Relaxed crystal structures

NaLu3O5 (C2/m), relaxed in r2SCAN:
{"group": "C2/m", "cell": {"a": 5.725, "b": 16.633, "c": 5.659, "beta": 108.46}, "sites": [["Lu", "2a", 0, 0, 0], ["Na", "4g", 0, 0.2079, 0], ["Lu", "2d", 0, 0.5, 0.5], ["Lu", "4h", 0, 0.3015, 0.5], ["Lu", "4h", 0, 0.1034, 0.5], ["O", "4i", 0.2904, 0.5, 0.2799], ["O", "8j", 0.2729, 0.2956, 0.2968], ["O", "8j", 0.2465, 0.0918, 0.2743]]}

LiGa3O5 (C2/m), relaxed in r2SCAN:
{"group": "C2/m", "cell": {"a": 5.034, "b": 14.65, "c": 5.009, "beta": 107.69}, "sites": [["Ga", "2a", 0, 0, 0], ["Li", "4g", 0, 0.2167, 0], ["Ga", "2d", 0, 0.5, 0.5], ["Ga", "4h", 0, 0.3004, 0.5], ["Ga", "4h", 0, 0.1032, 0.5], ["O", "4i", 0.2904, 0.5, 0.2659], ["O", "8j", 0.2668, 0.2974, 0.2811], ["O", "8j", 0.2561, 0.0938, 0.2765]]}

LiGa3O5 (Cm), relaxed in r2SCAN:
{"group": "Cm", "cell": {"a": 5.113, "b": 14.576, "c": 5.067, "beta": 109.19}, "sites": [["Li", "4b", 0, 0.218, 0], ["Ga", "2a", 0.0608, 0, 0.0342], ["Ga", "2a", 0.512, 0, 0.5868], ["Ga", "4b", 0.0027, 0.1035, 0.4989], ["Ga", "4b", 0.0114, 0.3005, 0.504], ["O", "2a", 0.2304, 0, 0.7566], ["O", "2a", 0.8303, 0, 0.2632], ["O", "4b", 0.2444, 0.2024, 0.7216], ["O", "4b", 0.2744, 0.2967, 0.2842], ["O", "4b", 0.2742, 0.4048, 0.7398], ["O", "4b", 0.2886, 0.0925, 0.3106]]}

Ca3GeO5 (P4/nmm), relaxed in r2SCAN:
{"group": "P4/nmm", "origin": 2, "cell": {"a": 7.123, "c": 5.114}, "sites": [["Ca", "2c", 0.25, 0.25, 0.4401], ["Ca", "4d", 0, 0, 0], ["Ge", "2b", 0.75, 0.25, 0.5], ["O", "2c", 0.25, 0.25, 0.8783], ["O", "8i", 0.25, 0.556, 0.2899]]}

Ca3GeO5 (Pmn21), relaxed in r2SCAN:
{"group": "Pmn2_1", "cell": {"a": 7.133, "b": 5.106, "c": 7.136}, "sites": [["Ca", "2a", 0, 0.061, 0], ["Ca", "4b", 0.2448, 0.5055, 0.2442], ["Ge", "2a", 0, 0.9999, 0.5002], ["O", "2a", 0, 0.2099, 0.3066], ["O", "2a", 0, 0.21, 0.6943], ["O", "2a", 0, 0.6227, 0.0115], ["O", "4b", 0.194, 0.7898, 0.4998]]}
